Relaxed structures: amorphous Si19Sb12Se54S15

A learned potential made each cell by melting and quenching, and DFT then relaxed it at 0 K.

A cell of the glass, with its volume free (15 S, 12 Sb, 54 Se and 19 Si atoms), relaxed in r2SCAN+rVV10:
100
Lattice="14.6231 0 0 0 14.6231 0 0 0 14.6231" pbc="T T T"
Se 5.468 4.756 0.058
S 2.476 13.938 0.086
Si 1.103 0.973 0.168
Se 8.319 10.925 0.982
Se 11.233 13.367 1.28
Se 0.122 5.02 1.593
S 3.93 7.283 1.721
Si 10.122 2.563 1.796
Se 10.291 4.846 1.914
Se 13.664 7.068 1.854
Se 7.083 9.115 1.916
Si 4.991 5.482 2.187
Si 2.627 14.263 2.207
Se 0.997 1.225 2.436
Se 4.788 0.252 2.676
Se 8.336 1.438 2.689
Se 13.272 10.366 2.926
S 2.019 12.415 3.104
Se 3.659 3.92 3.194
Se 6.942 6.006 3.241
Se 11.822 2.101 3.256
Sb 12.866 12.949 3.251
Sb 1.622 5.518 3.673
Se 6.362 10.083 3.922
Se 10.123 8.512 4.127
Se 2.761 9.101 4.238
S 12.319 5.855 4.596
Si 11.693 10.108 4.566
Sb 6.768 3.757 4.703
Sb 9.818 1.425 4.834
Se 10.951 12.231 4.912
Si 4.621 0.064 4.963
Se 0.476 3.604 5.021
Si 2.47 12.413 5.205
Se 3.851 7.39 5.365
Se 2.717 1.183 5.597
S 4.546 12.668 5.605
Se 9.178 3.772 5.694
Si 11.359 7.397 5.733
Sb 6.414 8.097 5.655
Se 1.678 10.418 5.913
Se 6.441 0.964 6.011
Si 13.619 4.977 6.041
Se 12.758 9.124 6.344
Se 1.366 14.013 6.44
Se 5.731 4.866 6.806
S 14.588 6.373 7.257
Se 12.578 3.49 7.448
Se 5.464 9.809 7.4
Se 10.22 6.577 7.488
Sb 5.217 2.486 7.932
Se 9.081 10.221 7.89
Se 8.777 13.846 8.416
Se 2.289 3.515 8.597
Sb 0.222 11.85 8.811
Si 7.119 9.611 8.922
Sb 14.422 4.409 8.97
Sb 10.853 8.645 9.015
Se 5.179 14.262 9.006
Se 12.019 11.842 9.078
S 0.337 9.41 9.194
Se 2.974 11.689 9.276
Se 7.363 2.58 9.367
Si 7.272 0.322 9.702
Se 7.269 7.476 9.747
Se 3.467 7.847 9.861
Si 2.209 9.757 10.12
Sb 8.834 12.196 10.436
S 6.665 10.983 10.467
Se 13.594 6.163 10.649
Se 3.104 4.122 10.691
Se 13.876 2.587 10.818
Se 1.947 0.462 10.959
Se 9.211 7.975 10.972
Se 10.411 4.055 11.2
Si 12.659 11.84 11.212
S 0.075 12.413 11.198
Sb 4.24 13.887 11.423
Si 12.666 4.307 11.631
Se 7.682 14.208 11.806
Si 2.961 2.163 12.007
S 12.374 9.843 11.962
Si 3.296 8.06 12.105
S 2.156 9.833 12.278
Se 11.443 13.392 12.406
S 4.892 1.458 12.48
S 5.184 8.099 13.122
Se 2.296 6.322 13.22
Si 10.561 4.054 13.462
S 12.624 4.533 13.74
S 13.803 0.79 13.886
Se 1.87 2.921 13.898
Se 9.58 10.054 13.983
Se 10.105 1.936 14.242
Si 12.795 13.552 14.242
Si 4.25 6.621 14.327
Se 14.321 8.155 14.44
Sb 12.509 10.009 14.434
Se 9.211 5.524 14.54
Se 14.326 11.9 14.516

A cell of the glass, with its volume free (15 S, 12 Sb, 54 Se and 19 Si atoms), relaxed in r2SCAN+rVV10:
100
Lattice="14.3338 0 0 0 14.3338 0 0 0 14.3338" pbc="T T T"
Se 6.816 12.901 0.283
Se 2.796 12.136 0.372
Si 0.538 12.1 0.527
Si 0.867 8.62 0.66
Si 7.608 0.669 0.792
Se 13.992 6.744 1.054
Si 3.244 9.971 1.066
Se 5.995 2.126 1.447
Se 5.369 9.823 1.609
Se 12.366 1.119 1.697
Se 9.777 3.614 2.055
S 10.911 9.632 2.135
Se 1.547 1.219 2.344
S 1.715 9.344 2.48
S 14.229 12.332 2.6
Se 8.82 14.326 2.604
Si 10.445 1.583 2.83
Si 13.992 0.104 2.96
Se 2.802 5.78 3.388
Se 8.17 7.475 3.357
S 8.057 11.069 3.396
Si 9.339 9.407 3.552
Se 4.513 12.145 3.849
Sb 12.322 10.135 4.092
Se 4.882 6.57 4.184
Si 9.985 3.89 4.311
Se 11.542 12.639 4.422
Si 1.262 1.969 4.472
Sb 6.014 10.108 4.488
S 0.364 3.901 4.85
Se 11.342 5.644 4.768
S 10.733 1.982 4.908
Se 14.117 0.402 5.232
Si 2.398 4.457 5.175
Se 3.341 2.372 5.321
Se 7.98 4.333 5.292
S 10.411 9.307 5.442
Se 6.96 0.468 5.63
Sb 9.146 6.696 5.668
Se 3.738 12.949 5.939
Se 9.82 12.548 6.001
Si 4.134 7.043 6.285
Se 14.037 7.356 6.286
Se 3.153 9.101 6.524
Se 0.476 11.192 6.76
Si 5.861 13.143 6.765
Se 6.812 11.099 6.898
S 2.867 5.49 7.006
Si 0.946 9.003 7.246
Se 6.115 7.146 7.415
Si 6.803 1.309 7.747
S 5.598 3.04 7.832
Se 10.767 13.171 8.013
Se 12.077 4.782 8.262
Se 14.006 6.021 8.334
Se 2.469 0.504 8.401
Sb 7.664 4.307 8.47
Se 8.823 1.968 8.619
Se 11.697 11.057 8.736
S 5.926 13.963 8.731
Sb 1.661 2.888 8.807
Se 10.291 6.122 8.985
Si 0.981 11.266 9.028
Sb 5.509 8.901 9.323
Se 0.61 9.048 9.517
Se 3.082 11.683 9.748
Se 14.03 12.975 9.828
Se 7.965 8.541 10.199
Se 3.564 3.716 10.409
Se 10.977 10.654 10.831
Sb 2.216 13.934 10.826
Se 0.281 2.381 11.001
S 4.553 7.335 10.955
Se 7.214 4 11.112
S 8.09 13.306 11.236
S 11.214 0.28 11.403
Sb 11.182 4.817 11.445
Se 12.306 7.099 11.885
Se 4.731 0.274 11.995
Si 1.91 3.7 11.968
Se 1.25 5.89 11.981
S 5.64 11.045 11.993
Sb 6.514 6.371 12.113
Sb 7.985 10.262 12.231
Sb 12.357 12.598 12.228
Si 6.266 13.062 12.403
Si 9.556 14.036 12.629
Se 9.072 5.614 13.029
Si 13.694 5.873 13.281
Sb 5.14 3.003 13.446
Se 14.305 13.857 13.536
S 8.817 1.499 13.553
Se 12.668 3.931 13.62
Se 9.731 7.831 13.563
Se 2.692 8.536 13.674
Se 2.551 2.886 13.982
Se 10.404 12.446 14.027
Se 7.458 8.441 14.14
Se 5.254 5.53 14.188
Se 13.711 10.23 14.179

A cell of the glass, with its volume free (15 S, 12 Sb, 54 Se and 19 Si atoms), relaxed in r2SCAN+rVV10:
100
Lattice="14.4956 0 0 0 14.4956 0 0 0 14.4956" pbc="T T T"
Si 1.126 5.415 0.076
Se 0.709 14.138 0.22
Se 11.58 9.526 0.274
Se 6.861 14.012 0.671
Se 4.717 8.253 0.795
Se 10.092 1.082 1.042
Se 14.158 6.928 1.051
Si 6.903 8.828 1.327
Se 3.645 1.571 1.353
Se 8.353 7.085 1.549
Sb 13.61 10.301 1.794
S 2.072 4.803 1.899
S 3.524 11.526 2.245
S 12.405 12.41 2.352
Se 13.078 3.729 2.531
Si 4.473 9.612 2.573
Sb 5.903 2.026 2.664
Si 0.142 5.371 2.679
S 6.519 9.835 3.176
Se 10.317 9.674 3.424
Se 12.506 8.836 3.718
S 9.245 12.926 3.822
Si 11.068 11.785 3.856
Se 8.829 2.204 4.032
Se 4.368 3.565 4.205
Si 2.76 11.104 4.208
Se 0.622 11.864 4.246
Se 5.907 14.474 4.226
Se 11.998 0.819 4.269
Se 3.103 8.852 4.25
Si 9.852 0.252 4.768
Se 7.588 5.405 4.79
Se 0.233 5.909 4.873
Sb 3.452 0.064 4.96
Sb 13.095 3.823 5.143
S 0.442 2.142 5.467
Si 5.782 4.391 5.781
Se 3.937 12.136 5.845
S 10.557 6.862 5.85
Se 11.823 11.91 6.034
Sb 13.653 0.113 6.208
Sb 14.005 10.481 6.237
Si 8.502 2.352 6.309
Se 4.405 6.061 6.521
Si 9.055 5.507 6.557
Se 8.596 9.848 6.686
Se 9.001 0.215 6.894
S 10.005 3.668 7.065
Se 6.518 2.872 7.309
Si 9.812 8.077 7.445
Se 3.624 0.682 7.463
Sb 2.253 2.878 7.699
S 2.849 9.764 7.717
S 12.167 1.032 7.951
S 13.438 4.402 8.23
Se 14.35 12.052 8.344
Se 8.392 6.587 8.456
Se 6.276 11.555 8.472
Se 11.725 8.689 8.563
Si 3.818 5.865 8.732
Si 8.414 10.873 8.723
Se 1.623 6.624 8.756
Si 13.319 2.462 9.018
Se 10.166 12.298 9.134
Sb 2.29 11.679 9.15
Se 0.871 1.522 9.434
Si 2.761 8.491 9.428
Se 3.995 3.813 9.602
Se 4.777 7.549 9.948
Si 10.843 10.276 9.99
Se 6.098 13.271 10.072
Sb 11.71 5.159 10.245
Se 8.768 9.488 10.558
S 7.661 3.749 10.742
Se 12.166 2.698 10.97
Se 1.963 9.843 11.052
S 13.53 6.391 11.282
Sb 0.851 4.706 11.419
Se 12.596 10.751 11.356
Se 5.095 1.481 11.815
Se 8.783 0.689 11.958
Se 6.282 12.005 12.081
Si 7.204 2.317 12.24
Si 8.17 4.873 12.522
Se 7.016 6.803 12.488
Se 12.687 8.862 12.826
Se 1.91 0.576 12.937
Se 10.35 5.217 12.919
Se 2.395 6.243 12.898
Se 4.204 12.097 13.021
Se 11.878 13.516 13.039
Se 14.479 3.686 13.662
Sb 9.089 7.897 13.669
Se 14.184 12.32 13.79
Sb 4.393 0.121 13.886
Se 9.981 12.403 13.918
S 7.356 3.471 13.995
Si 8.765 14.381 14.058
Se 12.018 1.091 14.25
S 7.724 10.038 14.311

A cell of the glass, with its volume free (15 S, 12 Sb, 54 Se and 19 Si atoms), relaxed in r2SCAN+rVV10:
100
Lattice="14.5365 0 0 0 14.5365 0 0 0 14.5365" pbc="T T T"
Se 8.369 12.427 0.502
Se 5.619 0.12 0.737
Sb 10.919 14.189 0.661
Si 11.653 8.472 1.365
Sb 0.047 13.008 1.389
Se 4.524 9.002 1.453
Se 11.013 10.71 1.539
Se 12.369 1.704 1.61
Se 5.142 5.247 1.622
S 1.521 11.035 1.652
S 9.068 0.751 1.814
Se 4.853 12.771 1.905
Se 1.353 4.537 2.241
Se 13.747 8.35 2.189
Se 1.555 0.257 2.528
Se 10.335 7.128 2.498
Se 2.724 8.061 2.648
Si 3.215 5.811 2.738
Si 10.52 1.85 2.884
Se 9.786 3.947 3.372
Sb 12.819 6.368 3.636
Se 7.766 9.492 3.68
Se 13.418 12.662 3.711
Se 6.301 2.617 3.787
Si 5.664 4.794 3.805
Se 6.066 7.98 4.307
Sb 5.307 13.658 4.313
Si 0.388 14.219 4.364
S 3.798 5.265 4.729
S 7.662 12.912 4.653
Se 4.58 11.194 4.797
Se 7.248 6.013 4.94
S 0.671 6.437 4.944
Se 10.533 0.907 4.998
Si 6.883 10.995 5.136
S 14.074 1.406 5.303
Si 9.51 2.923 5.392
S 12.15 7.63 5.669
Se 0.469 9.919 5.88
Se 7.282 2.563 5.954
S 1.684 13.586 6.013
Si 14.201 7.76 6.176
Se 11.671 12.531 6.529
Si 0.908 0.859 6.825
Se 10.611 4.131 6.979
Se 2.437 2.527 7.129
Se 7.148 10.346 7.302
Se 3.613 8.454 7.472
Se 12.516 10.697 7.523
Se 0.554 3.877 7.672
Se 5.838 13.946 7.672
Sb 4.799 11.431 7.831
Sb 11.413 1.897 8.03
S 14.47 7.503 8.296
Sb 1.286 9.542 8.401
Sb 9.144 13.293 8.429
Se 8.887 1.363 8.537
S 14.474 0.453 8.697
Se 7.285 5.048 9.309
Si 14.477 2.495 9.393
Se 13.571 11.042 9.514
Sb 4.003 14.323 9.486
Si 3.969 7.639 9.572
Se 3.78 5.385 9.767
S 11.252 13.491 9.784
Se 6.019 8.549 10.149
Se 12.453 3.13 10.158
Se 4.449 11.947 10.493
Se 8.642 3.841 10.831
Si 7.266 6.788 10.812
Se 8.02 12.714 10.781
Se 1.699 2.69 10.854
Se 9.46 7.455 10.943
S 2.412 8.364 10.855
Sb 1.629 5.933 11.127
Se 4.929 1.401 11.259
Si 10.146 13.153 11.552
Sb 1.37 13.145 11.737
Sb 7.462 1.206 11.817
Se 11.04 11.25 12.437
S 6.393 6.097 12.627
Se 14.05 0.266 12.748
Se 0.445 10.929 12.704
Se 10.382 0.55 12.78
Si 0.781 2.123 12.887
Si 7.822 4.557 12.925
Si 9.731 7.426 13.221
Se 2.516 6.079 13.594
Se 11.884 8.031 13.611
Se 6.672 13.464 13.564
S 14.197 3.769 13.662
S 2.835 13.168 13.722
Se 3.742 9.52 13.824
Se 6.995 2.748 13.942
Se 8.253 8.95 14.114
Se 2.661 2.254 14.157
Se 9.546 5.325 14.159
Si 9.677 10.727 14.214
Si 2.197 11.172 14.197
Si 1.574 4.248 14.534

A cell of the glass, with its volume free (15 S, 12 Sb, 54 Se and 19 Si atoms), relaxed in r2SCAN+rVV10:
100
Lattice="14.5238 0 0 0 14.5238 0 0 0 14.5238" pbc="T T T"
Se 9.734 10.948 0.196
Se 11.519 5.579 0.493
Si 4.942 8.171 0.457
Se 12.328 0.939 0.626
Se 3.065 2.802 0.703
Si 6.803 0.534 0.757
Si 13.957 2.524 0.874
S 8.853 7.427 0.868
Si 8.218 9.483 1.015
Se 2.482 11.787 1.421
Sb 13.304 7.514 1.563
Si 2.723 9.524 1.66
Se 8.528 14.313 2.109
S 5.475 1.177 2.292
S 4.491 8.712 2.506
Se 9.756 2.988 2.608
Si 2.214 3.637 2.616
S 2.413 5.782 2.587
S 13.473 11.997 2.74
Se 11.02 4.953 2.778
Se 0.091 2.872 3.033
S 1.094 9.141 3.001
Si 0.94 11.305 3.005
S 8.024 9.772 3.106
Se 11.487 1.517 3.167
Sb 9.274 7.608 3.291
Se 6.123 5.554 3.388
Se 11.733 8.506 3.395
Si 6.713 14.434 3.475
Se 5.687 12.397 3.656
Si 3.896 5.443 4.104
Se 10.185 12.448 4.397
Se 3.464 3.218 4.479
Si 13.706 12.477 4.823
Se 1.424 12.139 5.072
S 13.365 14.474 5.374
Se 7.301 0.83 5.492
Sb 10.931 0.225 5.645
Se 6.981 5.407 5.621
Sb 6.009 7.817 5.75
Se 3.551 6.905 5.796
Sb 13.565 5.5 5.927
Si 5.801 12.322 5.902
Se 10.62 11.034 6.12
Se 12.995 10.839 6.229
S 14.295 7.724 6.418
Se 11.058 2.664 6.575
Se 5.447 14.464 6.678
S 1.025 4.263 6.787
S 4.325 11.082 6.753
S 7.532 11.429 6.756
Si 6.009 10.552 8.052
Se 10.699 13.943 8.158
Se 12.491 4.858 8.269
Se 6.25 8.313 8.291
Se 3.484 2.521 8.372
S 2.092 9.497 8.367
Se 14.031 1.414 8.484
Si 10.237 1.651 8.505
Si 14.443 3.647 8.489
Sb 1.918 0.43 8.573
Sb 0.916 7.327 8.615
S 10.655 8.362 8.676
Se 8.05 2.078 8.759
Se 8.547 5.525 8.918
Se 4.032 5.891 9.347
Se 14.336 12.329 9.329
Sb 7.363 13.776 9.412
Sb 9.67 10.355 9.808
Si 0.82 10.282 9.86
Si 3.028 3.964 10.066
Si 9.666 7.117 10.094
Se 5.973 11.449 10.073
Se 13.86 8.633 10.242
Se 11.267 2.489 10.336
Se 0.801 4.201 10.553
Se 5.548 0.526 10.793
Sb 9.07 3.852 10.832
Se 2.049 0.275 11.146
Se 3.349 7.133 11.235
Se 8.361 8.639 11.256
Si 0.855 12.887 11.296
Se 11.558 10.959 11.489
Se 10.854 5.902 11.589
Se 8.81 13.721 11.62
Se 2.017 10.987 11.691
Se 4.16 3.415 11.966
Si 6.965 0.162 12.487
Se 13.31 0.733 12.818
Sb 10.875 9.146 13.207
Se 14.117 13.065 13.186
Sb 3.21 5.418 13.318
Se 7.468 2.051 13.753
Se 1.078 1.979 13.918
S 6.026 13.529 14.045
Se 2.854 8.618 14.1
Se 13.531 4.427 14.185
Se 13.368 9.215 14.223
Se 6.381 9.769 14.202
Se 5.527 6.032 14.504

A cell of the glass, with its volume free (15 S, 12 Sb, 54 Se and 19 Si atoms), relaxed in r2SCAN+rVV10:
100
Lattice="14.4292 0 0 0 14.4292 0 0 0 14.4292" pbc="T T T"
Se 0.266 7.867 0.117
Si 12.484 13.577 0.105
Se 3.927 11.396 0.178
Si 4.771 4.205 0.334
S 5.327 9.648 0.342
S 14.4 12.612 0.264
S 2.678 3.906 0.459
Sb 12.284 8.191 0.619
Se 7.037 13.567 0.751
Se 13.842 4.33 1.523
Se 8.686 10.628 1.576
Si 5.075 12.785 1.588
Sb 6.111 1.357 1.863
Si 6.561 9.952 2.124
Se 3.805 0.118 2.158
Se 10.221 2.494 2.215
Sb 9.311 8.153 2.204
Se 11.691 13.07 2.173
Si 13.817 12.241 2.279
Se 0.519 2.54 2.417
Se 5.35 4.419 2.584
Sb 0.291 6.495 2.862
S 13.903 10.195 2.86
Se 3.58 5.9 3.185
Se 6.871 8.012 3.226
Se 8.53 3.729 3.25
Se 12.048 6.59 3.328
Se 5.471 11.459 3.437
Se 0.853 13.061 3.845
Se 13.366 1.562 4.083
Se 11.697 3.05 4.073
Se 10.946 8.542 4.216
Si 0.597 10.89 4.532
Se 9.482 13.639 4.825
Se 2.394 9.582 5.004
Si 2.687 4.933 5.111
Se 0.453 4.991 5.086
Se 6.327 0.833 5.158
Se 3.113 2.689 5.27
Sb 8.311 11.337 5.31
Sb 8.335 2.483 5.565
Se 6.542 4.324 6.135
Si 5.182 2.516 6.229
S 13.937 10.708 6.359
Se 9.778 5.701 6.467
Se 8.321 7.497 6.636
Se 3.644 6.286 6.725
Si 10.436 13.158 6.842
Si 1.18 9.503 6.972
Se 10.273 10.918 7.01
Se 12.567 13.988 6.951
Se 6.624 12.253 7.091
S 0.26 7.641 7.419
Se 6.053 9.975 7.407
S 11.726 2.792 7.737
Si 1.835 6.383 8.13
Sb 3.632 14.387 8.107
Se 11.348 6.187 8.228
Se 5.147 2.016 8.444
Si 11.538 0.812 8.559
Se 0.995 4.312 8.557
Se 7.036 6.999 8.608
Se 9.465 14.314 8.597
Se 2.323 10.382 8.704
Si 10.845 4.153 9.113
Sb 0.445 12.191 9.249
Si 6.964 9.172 9.363
S 8.77 3.728 9.508
S 1.861 0.827 9.608
Se 12.832 10.701 9.718
Se 4.746 12.813 9.843
Se 2.593 6.971 10.215
S 8.671 10.076 10.178
Se 12.79 0.655 10.467
Si 1.951 4.796 10.582
Se 13.264 6.898 10.699
Se 5.449 9.127 11.101
Se 3.739 3.526 11.267
Se 11.65 3.993 11.265
Si 9.466 3.304 11.491
Si 2.374 14.393 11.496
Sb 13.831 9.228 11.643
Se 1.328 12.375 11.696
Se 4.641 14.216 11.719
Sb 10.905 6.932 11.864
S 9.361 1.211 12.015
Sb 6.96 6.236 12.058
Si 11.368 0.496 12.258
Se 0.501 4.386 12.267
Sb 7.468 10.119 12.424
S 11.564 9.301 12.717
Si 2.26 3.112 12.943
S 11.21 12.902 12.945
S 1.759 1.052 13.233
Se 8.459 4.391 13.182
S 8.245 7.956 13.336
Se 5.012 6.245 13.774
Se 5.767 2.377 13.9
Se 12.548 1.378 14.002
Se 11.358 5.931 14.206
